Relaxed structures: Pt3Sn(111) on NbN(001) (rock salt structure)

The metal film is strained to fit the substrate, and the learned potential PET-MAD placed it. DFT then relaxed the substrate's upper half and the film's two nearest planes, with the rest of the film rigid.

The interface (60 N, 60 Nb, 60 Pt and 20 Sn atoms), relaxed in r2SCAN+rVV10:
200
Lattice="3.1134 9.3404 0 -12.4538 9.3404 0 0 0 27.4341" pbc="T T F"
N -1.573 1.564 5.5
N -4.687 4.677 5.5
N -1.573 4.677 5.5
N 1.54 4.677 5.5
N -7.8 7.791 5.5
N -4.687 7.791 5.5
N -1.573 7.791 5.5
N 1.54 7.791 5.5
N -10.914 10.904 5.5
N -7.8 10.904 5.5
N -4.687 10.904 5.5
N -1.573 10.904 5.5
N -7.8 14.018 5.5
N -4.687 14.018 5.5
N -7.8 17.131 5.5
Nb -3.132 3.119 5.794
Nb -0.018 3.12 5.794
Nb -6.245 6.233 5.794
Nb -3.132 6.233 5.794
Nb -0.018 6.233 5.794
Nb -9.359 9.346 5.794
Nb -6.245 9.346 5.794
Nb -3.132 9.346 5.794
Nb -0.018 9.346 5.794
Nb 3.095 9.346 5.794
Nb -9.359 12.46 5.794
Nb -6.245 12.46 5.794
Nb -3.132 12.46 5.794
Nb -9.359 15.573 5.794
Nb -6.245 15.573 5.794
N 0 0 7.847
Nb -1.557 1.557 7.847
N -3.113 3.114 7.847
N 0 3.114 7.847
Nb -4.67 4.67 7.847
Nb -1.557 4.67 7.847
Nb 1.557 4.67 7.847
N -6.227 6.227 7.847
N -3.113 6.227 7.847
N 0 6.227 7.847
Nb -7.784 7.784 7.847
Nb -4.67 7.784 7.847
Nb -1.557 7.784 7.847
Nb 1.557 7.784 7.847
N -9.34 9.34 7.847
N -6.227 9.34 7.847
N -3.114 9.34 7.847
N 0 9.34 7.847
Nb -10.897 10.897 7.847
Nb -7.784 10.897 7.847
Nb -4.67 10.897 7.847
Nb -1.557 10.897 7.847
N -9.34 12.454 7.847
N -6.227 12.454 7.847
N -3.113 12.454 7.847
Nb -7.784 14.011 7.847
Nb -4.67 14.011 7.847
N -9.34 15.567 7.847
N -6.227 15.567 7.847
Nb -7.784 17.124 7.847
N -1.459 4.706 10.008
N -7.601 7.77 10.026
N -1.551 10.956 10.04
N -1.694 1.482 10.144
Nb -0.074 2.981 10.081
N 1.417 4.657 10.071
Nb -6.106 6.141 10.075
Nb -3.205 6.056 10.107
Nb 0.022 6.324 10.125
N -1.662 7.608 10.061
N -4.666 7.782 10.112
N 1.614 7.801 10.088
Nb -9.28 9.243 10.092
Nb -0.157 9.217 10.085
Nb -2.981 9.261 10.144
Nb -6.255 9.44 10.131
N -4.609 10.799 10.128
N -10.786 10.936 10.057
N -7.845 10.964 10.073
Nb -6.122 12.398 10.078
Nb -3.225 12.416 10.079
Nb -9.31 12.663 10.133
N -7.599 14.054 10.081
Nb -9.337 15.413 10.068
Nb -6.177 15.782 10.101
Nb -3.04 3.162 10.163
N -4.715 4.523 10.158
N -4.692 14.08 10.157
N -7.858 17.15 10.153
Nb -0.011 0.118 10.272
N -6.169 6.195 12.137
N -9.365 15.614 12.146
N -3.241 3.065 12.229
N 0.037 3.119 12.159
Nb -1.649 4.516 12.181
N -3.2 6.163 12.184
N -0.002 6.182 12.187
Nb -7.875 7.922 12.205
N -3.19 9.266 12.215
N 0.041 9.279 12.188
N -9.423 9.406 12.152
N -6.133 9.375 12.187
Nb -1.555 10.774 12.237
N -6.132 12.408 12.184
N -3.175 12.42 12.16
N -9.36 12.475 12.232
N -6.197 15.636 12.176
Nb -1.516 7.788 12.313
Nb -10.962 10.861 12.312
Nb -7.765 10.999 12.328
Nb -7.745 14.08 12.312
Nb -1.594 1.519 12.431
Nb 1.565 7.811 12.392
Nb -10.842 14.002 12.384
Nb -4.69 13.963 12.545
N -9.327 18.638 12.492
Nb -7.755 17.088 12.629
Nb -4.646 7.761 12.682
Nb -4.703 4.666 12.777
Nb -4.668 10.796 12.798
Pt -0.973 2.534 14.902
Pt 1.064 7.454 14.93
Pt -9.688 8.318 14.931
Pt -0.015 10.204 14.874
Pt -7.789 10.311 14.863
Pt -3.316 13.881 14.937
Pt -10.894 14.007 14.946
Pt -6.024 14.456 14.864
Pt -8.619 15.762 14.914
Pt -3.576 3.76 15.037
Pt -4.342 6.434 14.966
Pt -1.842 7.986 14.959
Pt -4.611 9.108 14.995
Pt -10.56 11.094 14.979
Sn -1.195 5.374 15.073
Sn -7.007 7.412 15.073
Sn -2.552 11.057 15.119
Pt -5.276 11.818 15.087
Sn -8.298 12.929 15.065
Sn 3.057 9.238 15.153
Sn -7.118 16.019 17.232
Pt -1.316 1.035 17.301
Sn 0.918 2.966 17.28
Pt -1.769 3.86 17.319
Sn -4.679 4.825 17.337
Pt -7.556 5.802 17.256
Pt 0.337 5.81 17.308
Pt -2.555 6.611 17.313
Sn -0.305 8.536 17.274
Pt -8.027 8.616 17.293
Pt -3.003 9.462 17.308
Sn -5.912 10.402 17.306
Pt -8.747 11.37 17.325
Pt -0.888 11.4 17.331
Pt -6.526 13.172 17.337
Pt -9.305 14.155 17.336
Pt -9.885 16.91 17.339
Pt -5.261 7.662 17.355
Pt -10.825 9.449 17.354
Pt -3.681 12.355 17.365
Pt 0.435 1.361 19.589
Sn -2.367 2.295 19.589
Pt -0.187 4.163 19.589
Pt -2.989 5.097 19.589
Pt -5.792 6.031 19.589
Sn 1.992 6.031 19.589
Pt -8.594 6.965 19.589
Pt -0.81 6.965 19.589
Sn -3.612 7.899 19.589
Pt -6.414 8.833 19.589
Pt 1.369 8.833 19.589
Sn -9.216 9.767 19.589
Pt -1.433 9.767 19.589
Pt -4.235 10.701 19.589
Pt -7.037 11.635 19.589
Pt -9.839 12.569 19.589
Pt -2.055 12.569 19.589
Sn -4.857 13.503 19.589
Pt -7.66 14.437 19.589
Pt -8.282 17.239 19.589
Pt -0.706 2.606 21.904
Pt -3.508 3.54 21.904
Pt 1.473 4.474 21.904
Sn -1.329 5.408 21.904
Pt -4.131 6.342 21.904
Sn -6.933 7.276 21.904
Pt 0.85 7.276 21.904
Pt -9.735 8.21 21.904
Pt -1.952 8.21 21.904
Pt -4.754 9.144 21.904
Sn 3.03 9.144 21.904
Pt -7.556 10.078 21.904
Pt 0.228 10.079 21.904
Pt -10.358 11.013 21.904
Sn -2.574 11.012 21.904
Pt -5.376 11.947 21.904
Sn -8.179 12.881 21.904
Pt -3.197 13.815 21.904
Pt -5.999 14.749 21.904
Pt -8.801 15.683 21.904

The substrate's slab alone (60 N and 60 Nb atoms), relaxed in r2SCAN+rVV10:
120
Lattice="3.1134 9.3404 0 -12.4538 9.3404 0 0 0 27.4341" pbc="T T F"
N -1.573 1.564 5.5
N -4.687 4.677 5.5
N -1.573 4.677 5.5
N 1.54 4.677 5.5
N -7.8 7.791 5.5
N -4.687 7.791 5.5
N -1.573 7.791 5.5
N 1.54 7.791 5.5
N -10.914 10.904 5.5
N -7.8 10.904 5.5
N -4.687 10.904 5.5
N -1.573 10.904 5.5
N -7.8 14.018 5.5
N -4.687 14.018 5.5
N -7.8 17.131 5.5
Nb -3.132 3.119 5.794
Nb -0.018 3.12 5.794
Nb -6.245 6.233 5.794
Nb -3.132 6.233 5.794
Nb -0.018 6.233 5.794
Nb -9.359 9.346 5.794
Nb -6.245 9.346 5.794
Nb -3.132 9.346 5.794
Nb -0.018 9.346 5.794
Nb 3.095 9.346 5.794
Nb -9.359 12.46 5.794
Nb -6.245 12.46 5.794
Nb -3.132 12.46 5.794
Nb -9.359 15.573 5.794
Nb -6.245 15.573 5.794
N 0 0 7.847
Nb -1.557 1.557 7.847
N -3.113 3.114 7.847
N 0 3.114 7.847
Nb -4.67 4.67 7.847
Nb -1.557 4.67 7.847
Nb 1.557 4.67 7.847
N -6.227 6.227 7.847
N -3.113 6.227 7.847
N 0 6.227 7.847
Nb -7.784 7.784 7.847
Nb -4.67 7.784 7.847
Nb -1.557 7.784 7.847
Nb 1.557 7.784 7.847
N -9.34 9.34 7.847
N -6.227 9.34 7.847
N -3.114 9.34 7.847
N 0 9.34 7.847
Nb -10.897 10.897 7.847
Nb -7.784 10.897 7.847
Nb -4.67 10.897 7.847
Nb -1.557 10.897 7.847
N -9.34 12.454 7.847
N -6.227 12.454 7.847
N -3.113 12.454 7.847
Nb -7.784 14.011 7.847
Nb -4.67 14.011 7.847
N -9.34 15.567 7.847
N -6.227 15.567 7.847
Nb -7.784 17.124 7.847
N -1.694 1.436 10.044
N -4.71 4.442 10.029
N 1.403 4.62 10.028
N -1.638 7.563 10.041
N -7.636 7.724 10.048
N -4.61 10.737 10.044
N -10.722 10.925 10.028
N -7.631 14.028 10.049
N -4.687 14.156 10.039
N -7.911 17.156 10.047
Nb 0.035 0.171 10.138
N -1.536 4.663 10.088
Nb -6.059 6.164 10.138
N 1.636 7.828 10.053
N -4.689 7.864 10.055
N -1.595 10.929 10.082
N -7.824 10.992 10.072
Nb -9.342 12.646 10.137
Nb -9.366 15.451 10.147
Nb -0.038 2.945 10.162
Nb -3.064 3.079 10.222
Nb -3.289 6.126 10.168
Nb 0.061 6.287 10.183
Nb -9.286 9.249 10.152
Nb -2.993 9.238 10.189
Nb -0.137 9.219 10.177
Nb -6.3 9.41 10.208
Nb -6.08 12.435 10.167
Nb -3.291 12.437 10.16
Nb -6.243 15.736 10.181
Nb -4.607 4.684 12.128
Nb -7.789 7.795 12.143
Nb -4.64 7.811 12.142
Nb -1.547 7.846 12.14
Nb 1.532 7.751 12.129
Nb -7.724 10.799 12.148
Nb -4.738 10.831 12.146
Nb -10.979 10.927 12.108
Nb -4.713 13.918 12.119
Nb -10.864 14.085 12.129
Nb -7.819 14.091 12.134
Nb -7.713 17.079 12.134
Nb -1.616 1.658 12.151
Nb -1.593 4.618 12.158
Nb -1.531 10.896 12.161
N -6.22 6.203 12.333
N 3.09 9.35 12.313
N -9.323 12.457 12.314
N 0.019 3.156 12.447
N -3.09 6.244 12.426
N -0.048 6.216 12.414
N -9.373 9.379 12.436
N -6.289 12.441 12.43
N -3.132 12.428 12.364
N -6.219 9.267 12.529
N -3.1 9.377 12.46
N 0.044 9.352 12.454
N -6.17 15.544 12.453
N -9.338 15.633 12.48
N -3.163 3.125 12.554

The strained film alone (60 Pt and 20 Sn atoms), relaxed in r2SCAN+rVV10:
80
Lattice="3.1134 9.3404 0 -12.4538 9.3404 0 0 0 27.4341" pbc="T T F"
Sn -1.249 5.466 14.945
Sn -6.891 7.36 14.944
Sn -2.531 11.093 14.949
Sn -8.103 12.922 14.946
Sn -9.337 18.555 14.944
Pt -0.651 2.585 15.122
Pt -3.417 3.738 15.134
Pt 1.409 4.57 15.131
Pt -4.235 6.461 15.114
Pt 0.949 7.453 15.131
Pt -1.89 8.176 15.117
Pt -9.806 8.283 15.131
Pt -4.672 9.318 15.127
Pt -7.511 10.071 15.116
Pt 0.142 10.196 15.129
Pt -10.284 11.173 15.128
Pt -5.438 12.039 15.133
Pt -3.147 13.795 15.116
Pt -5.927 14.911 15.132
Pt -8.751 15.649 15.124
Pt -1.24 1.042 17.339
Sn 0.947 2.962 17.305
Pt -1.793 3.882 17.346
Sn -4.646 4.834 17.309
Pt -7.406 5.757 17.33
Pt 0.323 5.807 17.346
Pt -2.486 6.659 17.348
Pt -8.067 8.533 17.336
Sn -0.293 8.565 17.296
Pt -3.034 9.498 17.335
Sn -5.885 10.433 17.311
Pt -8.654 11.357 17.348
Pt -9.327 14.128 17.344
Sn -7.136 16.04 17.307
Pt -9.884 16.952 17.345
Pt -5.266 7.668 17.355
Pt -10.877 9.534 17.354
Pt -0.914 11.413 17.352
Pt -3.723 12.279 17.354
Pt -6.527 13.267 17.351
Pt 0.435 1.361 19.589
Sn -2.367 2.295 19.589
Pt -0.187 4.163 19.589
Pt -2.989 5.097 19.589
Pt -5.792 6.031 19.589
Sn 1.992 6.031 19.589
Pt -8.594 6.965 19.589
Pt -0.81 6.965 19.589
Sn -3.612 7.899 19.589
Pt -6.414 8.833 19.589
Pt 1.369 8.833 19.589
Sn -9.216 9.767 19.589
Pt -1.433 9.767 19.589
Pt -4.235 10.701 19.589
Pt -7.037 11.635 19.589
Pt -9.839 12.569 19.589
Pt -2.055 12.569 19.589
Sn -4.857 13.503 19.589
Pt -7.66 14.437 19.589
Pt -8.282 17.239 19.589
Pt -0.706 2.606 21.904
Pt -3.508 3.54 21.904
Pt 1.473 4.474 21.904
Sn -1.329 5.408 21.904
Pt -4.131 6.342 21.904
Sn -6.933 7.276 21.904
Pt 0.85 7.276 21.904
Pt -9.735 8.21 21.904
Pt -1.952 8.21 21.904
Pt -4.754 9.144 21.904
Sn 3.03 9.144 21.904
Pt -7.556 10.078 21.904
Pt 0.228 10.079 21.904
Pt -10.358 11.013 21.904
Sn -2.574 11.012 21.904
Pt -5.376 11.947 21.904
Sn -8.179 12.881 21.904
Pt -3.197 13.815 21.904
Pt -5.999 14.749 21.904
Pt -8.801 15.683 21.904

The substrate's slab alone (60 N and 60 Nb atoms), relaxed in r2SCAN+rVV10:
120
Lattice="3.1134 9.3404 0 -12.4538 9.3404 0 0 0 27.4341" pbc="T T F"
N -1.573 1.564 5.5
N -4.687 4.677 5.5
N -1.573 4.677 5.5
N 1.54 4.677 5.5
N -7.8 7.791 5.5
N -4.687 7.791 5.5
N -1.573 7.791 5.5
N 1.54 7.791 5.5
N -10.914 10.904 5.5
N -7.8 10.904 5.5
N -4.687 10.904 5.5
N -1.573 10.904 5.5
N -7.8 14.018 5.5
N -4.687 14.018 5.5
N -7.8 17.131 5.5
Nb -3.132 3.119 5.794
Nb -0.018 3.12 5.794
Nb -6.245 6.233 5.794
Nb -3.132 6.233 5.794
Nb -0.018 6.233 5.794
Nb -9.359 9.346 5.794
Nb -6.245 9.346 5.794
Nb -3.132 9.346 5.794
Nb -0.018 9.346 5.794
Nb 3.095 9.346 5.794
Nb -9.359 12.46 5.794
Nb -6.245 12.46 5.794
Nb -3.132 12.46 5.794
Nb -9.359 15.573 5.794
Nb -6.245 15.573 5.794
N 0 0 7.847
Nb -1.557 1.557 7.847
N -3.113 3.114 7.847
N 0 3.114 7.847
Nb -4.67 4.67 7.847
Nb -1.557 4.67 7.847
Nb 1.557 4.67 7.847
N -6.227 6.227 7.847
N -3.113 6.227 7.847
N 0 6.227 7.847
Nb -7.784 7.784 7.847
Nb -4.67 7.784 7.847
Nb -1.557 7.784 7.847
Nb 1.557 7.784 7.847
N -9.34 9.34 7.847
N -6.227 9.34 7.847
N -3.114 9.34 7.847
N 0 9.34 7.847
Nb -10.897 10.897 7.847
Nb -7.784 10.897 7.847
Nb -4.67 10.897 7.847
Nb -1.557 10.897 7.847
N -9.34 12.454 7.847
N -6.227 12.454 7.847
N -3.113 12.454 7.847
Nb -7.784 14.011 7.847
Nb -4.67 14.011 7.847
N -9.34 15.567 7.847
N -6.227 15.567 7.847
Nb -7.784 17.124 7.847
N -1.571 1.56 10.053
N -4.685 4.673 10.053
N -1.572 4.673 10.053
N 1.542 4.673 10.053
N -7.798 7.786 10.053
N -4.685 7.787 10.053
N -1.571 7.786 10.053
N 1.542 7.786 10.053
N -10.911 10.9 10.053
N -7.798 10.9 10.053
N -4.685 10.9 10.053
N -1.571 10.9 10.053
N -7.798 14.013 10.053
N -4.685 14.013 10.053
N -7.798 17.127 10.053
Nb -3.13 3.114 10.202
Nb -0.016 3.115 10.202
Nb -6.243 6.228 10.202
Nb -3.129 6.228 10.202
Nb -0.016 6.228 10.202
Nb -9.356 9.341 10.202
Nb -6.243 9.341 10.202
Nb -3.129 9.341 10.202
Nb -0.016 9.341 10.202
Nb 3.098 9.342 10.202
Nb -9.356 12.455 10.202
Nb -6.243 12.455 10.202
Nb -3.129 12.455 10.202
Nb -9.356 15.569 10.202
Nb -6.243 15.568 10.202
Nb -1.563 1.553 12.164
Nb -4.677 4.666 12.164
Nb -1.563 4.666 12.164
Nb 1.55 4.666 12.164
Nb -7.79 7.78 12.164
Nb -4.677 7.78 12.164
Nb -1.563 7.78 12.164
Nb 1.55 7.78 12.164
Nb -10.904 10.893 12.164
Nb -7.79 10.893 12.164
Nb -4.677 10.893 12.164
Nb -1.564 10.893 12.164
Nb -7.791 14.007 12.164
Nb -4.677 14.007 12.164
Nb -7.791 17.12 12.164
N -3.12 3.111 12.484
N -0.006 3.111 12.484
N -6.233 6.224 12.484
N -3.12 6.224 12.484
N -0.006 6.224 12.484
N -9.347 9.338 12.484
N -6.233 9.338 12.484
N -3.12 9.338 12.484
N -0.006 9.338 12.484
N 3.107 9.338 12.484
N -9.347 12.451 12.484
N -6.233 12.451 12.484
N -3.12 12.451 12.484
N -9.347 15.565 12.484
N -6.233 15.565 12.484

The strained film alone (60 Pt and 20 Sn atoms), relaxed in r2SCAN+rVV10:
80
Lattice="3.1134 9.3404 0 -12.4538 9.3404 0 0 0 27.4341" pbc="T T F"
Sn -0.92 5.409 14.66
Sn -6.525 7.284 14.662
Sn -12.128 9.15 14.661
Sn -2.167 11.018 14.653
Sn -7.77 12.894 14.661
Pt -0.28 2.599 14.847
Pt -3.11 3.576 14.847
Pt -5.885 4.472 14.847
Pt 1.247 7.315 14.848
Pt -1.528 8.209 14.847
Pt -4.353 9.181 14.847
Pt -7.13 10.079 14.847
Pt -9.956 11.053 14.847
Pt -5.599 14.788 14.847
Pt -8.378 15.685 14.846
Pt -3.745 6.344 14.853
Pt -9.351 8.216 14.852
Pt 0.609 10.082 14.853
Pt -4.989 11.95 14.852
Pt -10.6 13.819 14.852
Sn -4.261 4.76 17.026
Sn 0.096 8.498 17.026
Sn -5.505 10.365 17.026
Sn -11.111 12.233 17.027
Sn -6.752 15.97 17.026
Pt -0.833 1.011 17.066
Pt -1.45 3.828 17.059
Pt -7.055 5.696 17.06
Pt 0.707 5.7 17.065
Pt -2.076 6.616 17.065
Pt -4.897 7.568 17.065
Pt -7.68 8.483 17.065
Pt -10.503 9.437 17.064
Pt -2.697 9.433 17.06
Pt -8.301 11.298 17.062
Pt -0.539 11.304 17.065
Pt -3.321 12.22 17.065
Pt -6.143 13.172 17.064
Pt -8.925 14.087 17.063
Pt -9.547 16.904 17.06
Sn -1.991 2.229 19.305
Pt 0.188 4.097 19.305
Pt -2.614 5.031 19.305
Pt -5.416 5.965 19.305
Pt -8.218 6.899 19.305
Pt -0.435 6.899 19.305
Sn -3.237 7.833 19.305
Pt -6.039 8.767 19.305
Pt 1.745 8.767 19.305
Sn -8.841 9.701 19.305
Pt -1.057 9.701 19.305
Pt -11.643 10.635 19.305
Pt -3.86 10.635 19.305
Pt -6.662 11.569 19.305
Pt -9.464 12.503 19.305
Pt -1.68 12.503 19.305
Sn -4.482 13.438 19.305
Pt -7.284 14.371 19.305
Sn -10.086 15.306 19.305
Pt -7.907 17.174 19.305
Pt -0.331 2.54 21.62
Pt -3.133 3.474 21.62
Sn -0.954 5.342 21.62
Pt -3.756 6.276 21.62
Sn -6.558 7.211 21.62
Pt 1.226 7.21 21.62
Pt -9.36 8.145 21.62
Pt -1.576 8.145 21.62
Pt -4.378 9.079 21.62
Pt -7.181 10.013 21.62
Pt 0.603 10.013 21.62
Pt -9.983 10.947 21.62
Sn -2.199 10.947 21.62
Pt -5.001 11.881 21.62
Sn -7.803 12.815 21.62
Pt -10.605 13.749 21.62
Pt -2.822 13.749 21.62
Pt -5.624 14.683 21.62
Pt -8.426 15.617 21.62
Sn -9.049 18.419 21.62
